Relaxed point defects in NaLiZn2Al2Mg2Te8 (P-4)

Each is one defect in a periodic cell, named by the atoms that it adds and removes. Nearby atoms may have rearranged, and its site needn't be the most stable one. Unless it was free, the lattice is the bulk crystal's, which may come from another functional.

Li in place of one Te atom (Al8Li5Mg8Na4Te31Zn8, charge -3), loosely relaxed in r2SCAN:
64
Lattice="-12.7677 0 0 0 -12.7677 0 -6.3839 -6.3839 12.3923" pbc="T T T"
Zn -9.629 -9.532 0.023
Na -6.099 -6.293 0.118
Zn -1.561 -3.526 0.142
Te -4.321 -4.318 1.431
Te -1.577 -8.196 1.524
Te -11.289 -4.64 1.515
Te -4.775 -11.021 1.644
Te -7.981 -8.128 1.582
Te -8.094 -1.778 1.622
Te -11.133 -10.987 1.668
Te -1.376 -1.472 1.892
Mg -3.099 -6.279 2.93
Al -6.343 -3.356 2.996
Al -6.38 -9.555 3.146
Mg -9.655 -6.378 3.075
Mg -9.543 -12.76 3.2
Al -12.824 -9.601 3.155
Al -12.66 -3.12 3.224
Mg -3.238 -12.738 3.292
Te -4.858 -7.929 4.574
Te -4.972 -14.423 4.663
Te -7.802 -11.13 4.721
Te -11.298 -8.042 4.655
Te -14.195 -4.751 4.66
Te -7.946 -4.83 4.655
Te -11.187 -14.389 4.825
Te -14.276 -11.096 4.807
Zn -12.759 -6.405 6.139
Zn -6.425 -6.409 6.137
Li -3.211 -3.188 6.139
Li -9.526 -3.272 6.247
Zn -12.759 -12.754 6.269
Zn -6.307 -12.804 6.274
Li -9.597 -9.616 6.251
Li -3.339 -9.568 6.3
Te -7.967 -14.313 7.667
Te -14.458 -14.245 7.721
Te -7.967 -7.896 7.687
Te -14.387 -7.847 7.661
Te -11.191 -4.932 7.671
Te -4.758 -4.935 7.668
Te -11.102 -11.371 7.761
Te -4.901 -11.258 7.897
Al -9.599 -6.444 9.146
Mg -12.829 -16.009 9.247
Mg -6.368 -15.979 9.222
Mg -12.745 -9.588 9.183
Al -15.966 -6.413 9.223
Al -16.005 -12.747 9.276
Al -9.23 -12.684 9.445
Mg -7.017 -9.716 9.796
Te -17.344 -8.134 10.595
Te -8.186 -17.574 10.7
Te -11.017 -14.506 10.681
Te -10.863 -8.138 10.664
Te -14.616 -17.538 10.798
Te -17.467 -14.325 10.843
Te -14.491 -11.191 10.797
Li -9.586 -10.557 10.888
Na -7.015 -12.507 11.848
Na -19.021 -6.412 12.235
Zn -9.635 -15.99 12.336
Na -12.703 -6.521 12.303
Zn -15.99 -9.579 12.363

Li in place of one Te atom (Al8Li5Mg8Na4Te31Zn8, charge +2, atomic moments summing to 0.3 μB), relaxed in r2SCAN:
64
Lattice="-12.7677 0 0 0 -12.7677 0 -6.3839 -6.3839 12.3923" pbc="T T T"
Na -12.748 -0.025 0.002
Zn -3.188 -9.587 0.111
Zn -9.578 -9.525 0.071
Zn -9.6 -3.279 0.068
Zn -3.474 -2.863 0.669
Te -11.307 -4.692 1.526
Te -11.115 -10.994 1.646
Te -1.57 -8.091 1.58
Te -7.992 -1.835 1.616
Te -4.769 -11.035 1.665
Te -7.981 -8.156 1.689
Te -4.789 -4.714 1.819
Te -1.548 -1.698 1.821
Mg -9.563 -12.812 3.14
Al -12.732 -9.543 3.112
Mg -9.644 -6.386 3.1
Al -6.4 -9.627 3.187
Al -12.731 -3.283 3.243
Al -6.449 -3.21 3.244
Mg -3.223 -12.712 3.298
Mg -3.105 -6.485 3.302
Te -11.231 -14.468 4.724
Te -4.924 -14.442 4.739
Te -7.864 -11.198 4.704
Te -14.167 -11.111 4.695
Te -11.299 -8.003 4.691
Te -7.938 -4.787 4.724
Te -4.904 -8.111 4.805
Te -14.221 -4.788 4.8
Zn -12.781 -12.851 6.112
Li -9.622 -9.633 6.075
Zn -6.375 -6.353 6.116
Zn -6.413 -12.815 6.179
Zn -12.754 -6.451 6.237
Li -15.966 -15.989 6.267
Li -15.852 -9.691 6.25
Li -9.607 -3.281 6.324
Te -7.939 -14.338 7.709
Te -14.374 -14.237 7.712
Te -11.111 -11.384 7.716
Te -4.762 -11.39 7.706
Te -8.044 -7.883 7.685
Te -4.757 -4.994 7.742
Te -14.37 -7.882 7.78
Te -11.157 -5.024 7.806
Mg -5.556 -8.876 8.453
Mg -12.752 -15.958 9.245
Al -9.544 -12.945 9.231
Li -9.172 -9.979 9.189
Mg -6.313 -16.005 9.3
Al -15.948 -12.813 9.286
Mg -12.81 -9.702 9.25
Al -9.504 -6.368 9.33
Al -15.854 -6.326 9.328
Te -8.154 -17.515 10.831
Te -14.51 -17.446 10.827
Te -10.958 -14.459 10.807
Te -17.408 -14.348 10.847
Te -14.577 -11.178 10.802
Te -10.738 -8.314 10.767
Te -17.273 -7.975 10.799
Na -6.809 -12.484 11.891
Na -12.672 -6.503 12.258
Na -12.741 -12.787 12.384

Mg in place of one Te atom (Al8Li4Mg9Na4Te31Zn8, charge +2), relaxed in r2SCAN:
64
Lattice="-12.7677 0 0 0 -12.7677 0 -6.3839 -6.3839 12.3923" pbc="T T T"
Na -12.768 -12.771 0.013
Zn -9.604 -9.518 0.04
Zn -3.177 -9.546 0.095
Zn -9.596 -3.307 0.111
Zn -3.493 -2.889 0.681
Te -1.518 -8.075 1.536
Te -11.334 -4.721 1.519
Te -11.102 -11.002 1.644
Te -4.762 -11.026 1.625
Te -7.994 -8.155 1.657
Te -7.999 -1.87 1.666
Te -4.808 -4.741 1.808
Te -1.559 -1.715 1.799
Al -6.407 -9.628 3.143
Al -12.728 -9.544 3.096
Mg -9.653 -6.402 3.088
Mg -9.568 -12.817 3.16
Al -12.733 -3.29 3.235
Mg -3.237 -12.716 3.268
Mg -3.077 -6.497 3.252
Al -6.442 -3.246 3.273
Te -11.256 -14.466 4.725
Te -4.912 -14.455 4.735
Te -7.849 -11.193 4.693
Te -14.191 -11.105 4.664
Te -4.888 -8.119 4.731
Te -11.296 -8.013 4.693
Te -7.941 -4.83 4.747
Te -14.227 -4.794 4.788
Zn -12.811 -12.827 6.099
Li -9.641 -9.665 6.086
Zn -6.293 -6.368 6.074
Zn -6.417 -12.833 6.172
Li -15.866 -9.655 6.222
Zn -12.757 -6.451 6.221
Li -15.957 -15.998 6.277
Li -9.604 -3.265 6.316
Te -7.966 -14.318 7.689
Te -14.366 -14.239 7.716
Te -11.135 -11.393 7.708
Te -4.723 -11.403 7.668
Te -4.772 -4.995 7.747
Te -8.022 -7.963 7.772
Te -14.381 -7.875 7.763
Te -11.148 -5.026 7.788
Mg -5.599 -9.041 8.684
Mg -12.686 -15.912 9.244
Mg -12.847 -9.72 9.208
Mg -6.332 -15.967 9.271
Al -15.952 -12.831 9.291
Al -9.379 -12.794 9.316
Al -15.851 -6.318 9.31
Al -9.511 -6.346 9.333
Mg -9.06 -10.099 9.455
Te -8.149 -17.503 10.818
Te -14.511 -17.402 10.78
Te -10.88 -14.399 10.771
Te -14.589 -11.177 10.801
Te -10.799 -8.271 10.786
Te -17.455 -14.316 10.856
Te -17.225 -7.941 10.871
Na -6.912 -12.362 11.771
Na -12.737 -12.811 12.345
Na -12.777 -6.47 12.312

Mg in place of one Te atom (Al8Li4Mg9Na4Te31Zn8, charge +4), relaxed in r2SCAN:
64
Lattice="-12.7677 0 0 0 -12.7677 0 -6.3839 -6.3839 12.3923" pbc="T T T"
Na -6.338 -6.357 0.003
Na -12.696 -0.067 0.014
Zn -9.566 -9.516 0.097
Zn -9.612 -3.245 0.062
Zn -3.136 -9.647 0.152
Zn -3.412 -2.905 0.844
Te -11.123 -10.976 1.644
Te -1.6 -8.078 1.591
Te -11.251 -4.648 1.598
Te -7.979 -1.815 1.591
Te -4.769 -11.038 1.669
Te -7.953 -8.135 1.684
Te -4.793 -4.737 1.885
Te -1.499 -1.668 1.887
Mg -9.57 -12.813 3.099
Al -12.735 -9.526 3.09
Mg -9.623 -6.394 3.108
Al -6.401 -9.622 3.171
Al -6.462 -3.172 3.242
Mg -3.242 -12.708 3.312
Al -12.713 -3.293 3.299
Mg -3.081 -6.485 3.363
Te -7.863 -11.209 4.663
Te -14.194 -11.072 4.684
Te -11.344 -7.965 4.677
Te -7.94 -4.76 4.72
Te -11.185 -14.474 4.759
Te -4.915 -14.448 4.767
Te -4.876 -8.166 4.858
Te -14.233 -4.761 4.852
Zn -12.955 -12.975 5.904
Li -9.578 -9.558 5.86
Zn -6.222 -6.222 5.95
Zn -6.331 -12.721 6.11
Li -15.972 -15.981 6.318
Li -15.837 -9.783 6.347
Zn -12.779 -6.44 6.255
Li -9.563 -3.306 6.376
Te -8.062 -7.781 7.622
Te -7.852 -14.299 7.73
Te -14.385 -14.195 7.719
Te -11.092 -11.389 7.728
Te -4.889 -11.329 7.816
Te -14.373 -7.891 7.801
Te -11.195 -5.002 7.832
Te -4.746 -5.025 7.775
Mg -5.38 -8.609 8.181
Al -9.938 -13.449 8.836
Mg -9.275 -9.771 8.953
Mg -12.861 -16.001 9.257
Al -15.988 -12.776 9.276
Mg -12.9 -9.687 9.342
Al -9.534 -6.314 9.345
Mg -6.309 -16.068 9.354
Al -15.847 -6.361 9.391
Te -17.32 -8.032 10.744
Te -11.01 -14.52 10.84
Te -17.373 -14.399 10.808
Te -14.608 -11.205 10.841
Te -10.676 -8.368 10.831
Te -8.137 -17.552 10.875
Te -14.523 -17.48 10.881
Na -6.577 -12.566 12.075
Na -12.652 -6.494 12.277

Mg in place of one Te atom (Al8Li4Mg9Na4Te31Zn8, charge -2), relaxed in r2SCAN:
64
Lattice="-12.7677 0 0 0 -12.7677 0 -6.3839 -6.3839 12.3923" pbc="T T T"
Na -6.234 -6.378 0.003
Zn -2.088 -4.167 1.002
Te -1.593 -8.153 1.435
Te -11.222 -11.037 1.52
Te -11.225 -4.597 1.528
Te -4.812 -11.037 1.637
Te -8.04 -8.135 1.601
Te -8.07 -1.707 1.631
Te -4.873 -4.398 1.687
Te -1.599 -1.625 1.934
Mg -3.185 -6.287 2.894
Al -12.824 -9.579 3.032
Al -6.413 -9.556 3.129
Mg -9.637 -6.335 3.095
Mg -9.617 -12.694 3.151
Al -6.533 -3.163 3.217
Al -12.668 -3.109 3.209
Mg -3.31 -12.728 3.324
Te -11.308 -8.051 4.585
Te -4.89 -7.929 4.557
Te -14.207 -4.772 4.611
Te -7.868 -11.105 4.7
Te -14.285 -11.046 4.685
Te -7.99 -4.731 4.744
Te -11.202 -14.367 4.782
Te -5.055 -14.379 4.783
Zn -12.808 -12.721 6.129
Zn -12.761 -6.424 6.082
Zn -6.388 -6.358 6.107
Li -3.208 -3.2 6.103
Li -9.617 -9.571 6.217
Li -3.244 -9.482 6.178
Zn -6.456 -12.735 6.315
Li -9.536 -15.889 6.375
Te -14.437 -14.229 7.629
Te -11.193 -11.348 7.637
Te -7.916 -7.873 7.616
Te -14.376 -7.815 7.649
Te -11.168 -4.968 7.621
Te -4.744 -11.246 7.695
Te -4.758 -4.89 7.66
Te -8.049 -14.133 7.861
Mg -12.835 -16.023 9.127
Mg -12.751 -9.598 9.135
Al -9.558 -6.459 9.109
Mg -6.394 -15.931 9.213
Al -15.963 -12.75 9.21
Al -15.907 -6.32 9.194
Al -9.66 -12.627 9.546
Mg -6.377 -9.614 9.452
Te -10.779 -8.234 10.611
Te -8.189 -17.578 10.673
Te -11.106 -14.607 10.706
Te -14.51 -11.16 10.743
Te -17.218 -7.972 10.694
Te -14.541 -17.496 10.775
Te -17.413 -14.317 10.777
Mg -8.807 -10.33 10.757
Na -6.772 -12.391 11.849
Na -12.627 -6.565 12.228
Zn -9.62 -16.038 12.349
Na -6.493 -6.61 12.264
Zn -16.01 -15.925 12.382
Zn -15.932 -9.574 12.385

Mg in place of one Te atom (Al8Li4Mg9Na4Te31Zn8, charge +3, atomic moments summing to 0.3 μB), relaxed in r2SCAN:
64
Lattice="-12.7677 0 0 0 -12.7677 0 -6.3839 -6.3839 12.3923" pbc="T T T"
Na -6.345 -6.391 0.008
Na -12.718 -0.03 0.001
Zn -3.175 -9.581 0.113
Zn -9.566 -9.525 0.086
Zn -9.603 -3.26 0.065
Zn -3.453 -2.903 0.771
Te -11.285 -4.671 1.55
Te -11.113 -10.985 1.65
Te -4.781 -11.021 1.645
Te -1.576 -8.07 1.57
Te -7.981 -1.828 1.612
Te -7.972 -8.146 1.7
Te -1.53 -1.683 1.835
Te -4.805 -4.735 1.872
Mg -9.563 -12.812 3.127
Al -12.738 -9.526 3.091
Mg -9.645 -6.385 3.101
Al -6.411 -9.635 3.185
Mg -3.243 -12.704 3.278
Mg -3.088 -6.491 3.335
Al -12.73 -3.286 3.26
Al -6.464 -3.197 3.263
Te -11.219 -14.472 4.731
Te -4.917 -14.437 4.748
Te -7.865 -11.207 4.702
Te -14.193 -11.092 4.667
Te -11.33 -7.978 4.68
Te -7.957 -4.782 4.747
Te -4.889 -8.155 4.843
Te -14.234 -4.769 4.826
Zn -12.875 -12.904 6.002
Li -9.639 -9.609 5.972
Zn -6.311 -6.309 6.032
Zn -6.371 -12.782 6.164
Zn -12.78 -6.446 6.244
Li -15.988 -15.994 6.296
Li -15.847 -9.777 6.31
Li -9.626 -3.288 6.367
Te -7.91 -14.331 7.691
Te -14.392 -14.213 7.709
Te -11.158 -11.367 7.654
Te -8.057 -7.913 7.699
Te -4.857 -11.352 7.803
Te -14.398 -7.884 7.786
Te -11.185 -5.039 7.837
Te -4.777 -5.027 7.776
Mg -5.37 -8.662 8.245
Al -9.616 -13.006 9.099
Mg -9.097 -10.079 9.147
Mg -12.765 -15.93 9.246
Mg -6.331 -16.022 9.329
Al -15.974 -12.796 9.289
Mg -12.869 -9.706 9.266
Al -9.519 -6.367 9.34
Al -15.841 -6.327 9.377
Te -14.487 -17.437 10.845
Te -17.397 -14.375 10.841
Te -10.935 -14.418 10.799
Te -14.587 -11.194 10.824
Te -10.686 -8.403 10.779
Te -17.287 -7.995 10.772
Te -8.165 -17.537 10.851
Na -6.712 -12.48 11.936
Na -12.649 -6.523 12.251

Mg in place of one Te atom (Al8Li4Mg9Na4Te31Zn8, charge -1, atomic moments summing to 0.3 μB), relaxed in r2SCAN:
64
Lattice="-12.7677 0 0 0 -12.7677 0 -6.3839 -6.3839 12.3923" pbc="T T T"
Zn -9.628 -9.53 0.009
Na -6.28 -6.336 0
Zn -9.583 -3.221 0.02
Zn -2.279 -3.85 0.705
Te -1.608 -8.104 1.501
Te -11.256 -4.625 1.546
Te -11.181 -10.985 1.611
Te -4.808 -11 1.589
Te -8.026 -8.125 1.604
Te -8.045 -1.767 1.636
Te -4.785 -4.49 1.716
Te -1.559 -1.597 1.942
Al -6.413 -9.565 3.118
Al -12.815 -9.532 3.088
Mg -9.645 -6.359 3.095
Mg -3.212 -6.359 3.068
Mg -9.598 -12.746 3.162
Al -6.465 -3.194 3.209
Al -12.682 -3.136 3.229
Mg -3.301 -12.679 3.274
Te -11.321 -8.009 4.646
Te -4.909 -8.006 4.64
Te -4.986 -14.387 4.733
Te -7.861 -11.124 4.683
Te -14.284 -11.044 4.69
Te -14.221 -4.766 4.658
Te -7.951 -4.773 4.707
Te -11.217 -14.391 4.788
Zn -12.835 -12.752 6.126
Zn -6.382 -6.372 6.122
Li -3.203 -3.204 6.147
Zn -6.436 -12.774 6.222
Li -9.63 -9.6 6.179
Li -3.222 -9.53 6.23
Zn -12.79 -6.4 6.152
Li -9.579 -16.008 6.292
Te -11.196 -11.368 7.612
Te -7.979 -7.861 7.615
Te -8.014 -14.272 7.686
Te -14.437 -14.241 7.67
Te -4.763 -11.31 7.687
Te -14.392 -7.832 7.703
Te -11.193 -4.96 7.695
Te -4.761 -4.915 7.675
Mg -12.804 -15.966 9.215
Mg -6.381 -15.953 9.219
Al -15.976 -12.779 9.243
Mg -12.738 -9.614 9.151
Mg -6.268 -9.494 9.217
Al -9.578 -6.438 9.166
Al -15.93 -6.334 9.234
Al -9.496 -12.703 9.283
Mg -8.837 -10.397 10.519
Te -8.206 -17.541 10.696
Te -11.016 -14.448 10.688
Te -14.549 -11.138 10.739
Te -10.747 -8.265 10.653
Te -14.555 -17.496 10.798
Te -17.455 -14.313 10.811
Te -17.291 -7.965 10.762
Na -6.835 -12.384 11.931
Na -12.638 -6.575 12.238
Zn -9.615 -15.953 12.35
Na -6.455 -6.44 12.356

Zn in place of one Te atom (Al8Li4Mg8Na4Te31Zn9, charge +4), relaxed in r2SCAN:
64
Lattice="-12.7677 0 0 0 -12.7677 0 -6.3839 -6.3839 12.3923" pbc="T T T"
Na -6.352 -0.126 0.04
Na -6.34 -6.504 0.063
Na -12.789 -6.63 0.218
Te -10.923 -11.069 1.487
Te -11.168 -4.523 1.478
Te -4.761 -10.995 1.627
Te -4.736 -4.53 1.552
Te -1.58 -1.713 1.585
Te -8.133 -8.196 1.684
Te -8.004 -1.87 1.668
Te -1.707 -8.361 1.944
Al -12.964 -10.3 2.686
Mg -9.123 -5.848 2.718
Mg -3.278 -12.878 3.105
Al -6.427 -9.616 3.083
Al -12.672 -3.068 3.079
Mg -9.449 -12.816 3.18
Mg -3.245 -6.094 3.206
Al -6.275 -3.149 3.169
Zn -2.755 -9.197 4.482
Te -4.97 -7.899 4.611
Te -14.072 -4.719 4.607
Te -11.237 -14.338 4.678
Te -14.145 -11.349 4.723
Te -7.778 -11.154 4.691
Te -7.707 -4.723 4.749
Te -4.859 -14.403 4.751
Li -9.463 -15.863 6.147
Li -15.814 -3.167 6.119
Zn -6.313 -12.754 6.216
Li -9.303 -9.684 6.362
Zn -6.374 -6.269 6.407
Zn -12.552 -12.95 6.462
Zn -12.901 -5.922 6.553
Li -4.22 -8.525 7.431
Te -14.27 -7.859 7.538
Te -4.624 -11.259 7.597
Te -14.336 -14.292 7.75
Te -7.93 -14.202 7.696
Te -11.029 -11.28 7.734
Te -4.594 -4.862 7.674
Te -10.921 -4.845 7.708
Te -7.871 -7.878 7.799
Mg -6.312 -15.931 9.201
Al -15.875 -12.709 9.21
Mg -12.681 -9.585 9.233
Al -15.767 -6.306 9.197
Mg -12.61 -15.929 9.262
Al -9.454 -12.765 9.28
Mg -6.346 -9.799 9.311
Al -9.457 -6.381 9.314
Te -17.168 -8.082 10.519
Te -17.354 -14.305 10.701
Te -14.412 -11.179 10.748
Te -10.905 -8.014 10.726
Te -14.384 -17.519 10.758
Te -8.035 -17.506 10.801
Te -10.882 -14.37 10.787
Te -8.066 -11.242 10.9
Zn -15.879 -15.855 12.151
Na -18.959 -6.553 12.211
Zn -9.6 -16.036 12.33
Zn -15.848 -9.589 12.267
Zn -9.483 -9.54 12.341

Zn in place of one Te atom (Al8Li4Mg8Na4Te31Zn9, charge -2), relaxed in r2SCAN:
64
Lattice="-12.7677 0 0 0 -12.7677 0 -6.3839 -6.3839 12.3923" pbc="T T T"
Zn -9.62 -9.52 0.012
Zn -9.56 -3.173 0.006
Zn -2.545 -3.825 0.427
Te -1.609 -8.097 1.481
Te -11.223 -4.609 1.546
Te -11.192 -10.997 1.588
Te -4.832 -11.028 1.581
Te -8.019 -8.119 1.622
Te -8.005 -1.7 1.598
Te -4.844 -4.507 1.791
Te -1.652 -1.706 1.895
Al -6.409 -9.572 3.133
Al -12.818 -9.534 3.069
Mg -3.195 -6.351 3.074
Mg -9.629 -6.337 3.118
Mg -9.588 -12.726 3.156
Al -12.713 -3.159 3.199
Al -6.5 -3.147 3.237
Mg -3.307 -12.715 3.255
Te -11.305 -8.028 4.636
Te -4.903 -7.988 4.637
Te -11.242 -14.394 4.747
Te -14.297 -11.054 4.658
Te -7.86 -11.119 4.705
Te -14.199 -4.788 4.681
Te -7.988 -4.702 4.748
Te -5.015 -14.358 4.774
Zn -12.848 -12.758 6.115
Zn -6.365 -6.302 6.114
Li -3.198 -3.19 6.133
Li -9.595 -9.578 6.234
Li -15.967 -9.509 6.237
Zn -12.746 -6.42 6.173
Zn -6.43 -12.738 6.318
Li -9.583 -15.913 6.392
Te -11.222 -11.359 7.576
Te -7.903 -7.824 7.565
Te -14.438 -14.246 7.678
Te -4.734 -11.252 7.716
Te -14.352 -7.834 7.739
Te -11.158 -4.999 7.737
Te -4.74 -4.872 7.697
Te -8.038 -14.155 7.824
Mg -12.821 -16.009 9.213
Mg -6.405 -15.924 9.245
Al -15.973 -12.752 9.244
Mg -12.686 -9.637 9.187
Al -9.506 -6.514 9.179
Al -15.928 -6.337 9.249
Al -9.6 -12.529 9.437
Mg -6.47 -9.6 9.355
Zn -8.538 -10.589 10.488
Te -10.547 -8.464 10.622
Te -8.168 -17.582 10.733
Te -11.038 -14.514 10.68
Te -17.295 -7.996 10.713
Te -14.543 -17.525 10.839
Te -17.441 -14.298 10.823
Te -14.515 -11.152 10.77
Na -6.828 -12.301 11.937
Na -12.487 -6.673 12.091
Zn -9.621 -15.984 12.348
Na -12.603 -12.748 12.388
Na -6.452 -6.55 12.38

Zn in place of one Te atom (Al8Li4Mg8Na4Te31Zn9, charge +3, atomic moments summing to 0.4 μB), relaxed in r2SCAN:
64
Lattice="-12.7677 0 0 0 -12.7677 0 -6.3839 -6.3839 12.3923" pbc="T T T"
Na -6.333 -12.816 0.125
Na -12.232 -12.551 0.134
Na -12.724 -6.434 0.091
Te -7.896 -8.146 1.51
Te -1.403 -1.7 1.546
Te -11.1 -4.584 1.645
Te -4.657 -4.429 1.646
Te -4.648 -10.929 1.689
Te -1.708 -8.197 1.687
Te -8.018 -1.805 1.712
Te -10.85 -10.577 2.046
Al -13.424 -10.65 2.321
Mg -9.024 -5.972 2.749
Al -6.441 -9.556 3.141
Mg -3.079 -12.927 3.162
Mg -9.514 -12.755 3.213
Mg -3.218 -6.208 3.162
Al -12.677 -3.125 3.169
Al -6.29 -3.099 3.211
Zn -3.18 -9.548 3.463
Te -11.278 -14.321 4.73
Te -7.74 -11.156 4.723
Te -4.928 -7.944 4.669
Te -14.127 -4.764 4.67
Te -4.822 -14.369 4.753
Te -14.296 -11.176 4.796
Te -7.695 -4.719 4.765
Li -9.501 -15.882 6.149
Li -15.889 -3.217 6.171
Zn -6.258 -12.749 6.256
Li -9.412 -9.675 6.258
Zn -12.659 -12.908 6.437
Li -15.994 -9.482 6.391
Zn -6.374 -6.277 6.444
Zn -12.958 -5.978 6.622
Te -14.41 -14.274 7.75
Te -7.942 -14.206 7.672
Te -11.112 -11.245 7.713
Te -7.978 -7.867 7.73
Te -10.975 -4.841 7.737
Te -4.699 -11.277 7.765
Te -14.29 -7.851 7.757
Te -4.635 -4.895 7.758
Mg -6.359 -15.944 9.222
Al -9.495 -12.743 9.206
Mg -12.753 -15.976 9.257
Al -15.914 -12.75 9.302
Mg -12.683 -9.575 9.349
Mg -6.363 -9.612 9.292
Al -15.894 -6.409 9.309
Al -9.48 -6.379 9.317
Te -10.938 -14.397 10.649
Te -14.477 -17.563 10.824
Te -8.003 -17.578 10.837
Te -17.364 -14.39 10.76
Te -14.468 -11.17 10.827
Te -8.121 -11.178 10.805
Te -17.309 -8.052 10.756
Te -10.907 -7.966 10.811
Zn -9.516 -15.91 12.2
Zn -15.95 -15.95 12.3
Na -12.505 -12.711 12.391
Zn -15.901 -9.581 12.382
Zn -9.423 -9.49 12.372

Al in place of one Te atom (Al9Li4Mg8Na4Te31Zn8, charge +1), relaxed in r2SCAN:
64
Lattice="-12.7677 0 0 0 -12.7677 0 -6.3839 -6.3839 12.3923" pbc="T T T"
Zn -3.239 -9.56 0.006
Zn -9.594 -9.549 0.048
Na -6.357 -6.363 0.061
Zn -9.55 -3.27 0.06
Zn -2.552 -3.508 0.64
Te -1.598 -8.12 1.528
Te -11.146 -11.022 1.617
Te -4.832 -11.005 1.58
Te -11.245 -4.647 1.574
Te -7.982 -1.813 1.624
Te -8.035 -8.142 1.673
Te -4.71 -4.618 1.765
Te -1.512 -1.632 1.987
Al -12.771 -9.567 3.083
Al -6.42 -9.596 3.148
Mg -9.648 -6.383 3.15
Mg -9.579 -12.809 3.151
Mg -3.153 -6.47 3.213
Al -6.412 -3.21 3.216
Mg -3.341 -12.688 3.26
Al -12.656 -3.221 3.293
Te -14.257 -11.11 4.637
Te -7.875 -11.167 4.681
Te -4.915 -8.08 4.726
Te -11.332 -8.035 4.678
Te -14.219 -4.789 4.73
Te -7.913 -4.77 4.72
Te -11.187 -14.452 4.807
Te -4.965 -14.418 4.759
Zn -12.864 -12.846 6.076
Li -9.622 -9.634 6.137
Zn -6.38 -6.376 6.137
Zn -6.455 -12.781 6.192
Li -15.909 -9.631 6.198
Zn -12.787 -6.438 6.192
Li -3.214 -3.241 6.208
Li -9.522 -15.998 6.388
Te -11.277 -11.343 7.521
Te -7.988 -7.929 7.631
Te -14.43 -14.277 7.684
Te -4.73 -11.381 7.682
Te -14.456 -7.826 7.721
Te -11.169 -5.025 7.748
Te -4.799 -4.925 7.742
Te -8.006 -14.16 7.813
Mg -5.722 -9.061 8.708
Mg -12.861 -9.664 9.096
Mg -12.77 -15.962 9.221
Al -9.718 -12.672 9.172
Al -9.531 -6.47 9.2
Mg -6.39 -15.947 9.305
Al -15.951 -12.829 9.282
Al -15.909 -6.285 9.3
Te -10.763 -8.416 10.591
Te -8.243 -17.553 10.744
Te -11.015 -14.382 10.735
Te -14.496 -17.482 10.834
Te -14.552 -11.167 10.758
Al -9.216 -10.674 10.769
Te -17.27 -7.938 10.849
Te -17.433 -14.334 10.861
Na -6.763 -12.415 12.045
Na -12.601 -6.617 12.216
Na -6.477 -6.418 12.386

Al in place of one Te atom (Al9Li4Mg8Na4Te31Zn8, charge +3), relaxed in r2SCAN:
64
Lattice="-12.7677 0 0 0 -12.7677 0 -6.3839 -6.3839 12.3923" pbc="T T T"
Na -0.031 -12.756 0.015
Zn -9.592 -9.525 0.057
Zn -3.165 -9.533 0.082
Zn -9.58 -3.267 0.141
Zn -3.484 -2.942 0.808
Te -1.519 -8.063 1.526
Te -11.105 -11.005 1.638
Te -4.789 -11.016 1.565
Te -11.306 -4.68 1.556
Te -8.004 -8.137 1.665
Te -7.945 -1.848 1.666
Te -1.559 -1.699 1.83
Te -4.837 -4.78 1.877
Mg -9.556 -12.815 3.137
Al -6.418 -9.63 3.114
Al -12.716 -9.53 3.076
Mg -9.651 -6.389 3.106
Mg -3.274 -12.687 3.243
Mg -3.058 -6.511 3.282
Al -12.739 -3.282 3.266
Al -6.446 -3.232 3.312
Te -14.22 -11.075 4.627
Te -11.235 -14.46 4.734
Te -7.848 -11.188 4.674
Te -4.87 -8.168 4.732
Te -11.312 -7.996 4.692
Te -4.898 -14.444 4.758
Te -14.242 -4.779 4.817
Te -7.963 -4.81 4.79
Zn -6.172 -6.29 5.931
Zn -12.907 -12.872 5.981
Li -9.625 -9.637 6.012
Zn -6.391 -12.789 6.141
Zn -12.775 -6.448 6.226
Li -15.967 -15.992 6.32
Li -15.862 -9.69 6.255
Li -9.627 -16.033 6.386
Te -11.208 -11.318 7.634
Te -7.948 -14.264 7.682
Te -14.347 -14.225 7.722
Te -4.742 -11.393 7.7
Te -14.409 -7.862 7.773
Te -11.155 -5.075 7.829
Te -4.804 -5.024 7.779
Te -8.047 -8.133 7.882
Mg -5.466 -8.96 8.661
Al -9.517 -12.791 9.134
Mg -12.931 -9.718 9.233
Mg -6.361 -15.975 9.283
Mg -12.654 -15.887 9.25
Al -15.959 -12.831 9.289
Al -9.165 -10.198 9.297
Al -9.525 -6.412 9.355
Al -15.827 -6.289 9.351
Te -8.188 -17.517 10.801
Te -14.468 -17.373 10.793
Te -17.436 -14.357 10.833
Te -10.852 -14.307 10.77
Te -14.621 -11.186 10.828
Te -10.702 -8.472 10.769
Te -17.2 -7.896 10.913
Na -6.765 -12.392 11.853
Na -12.723 -6.524 12.215
Na -12.752 -12.792 12.359
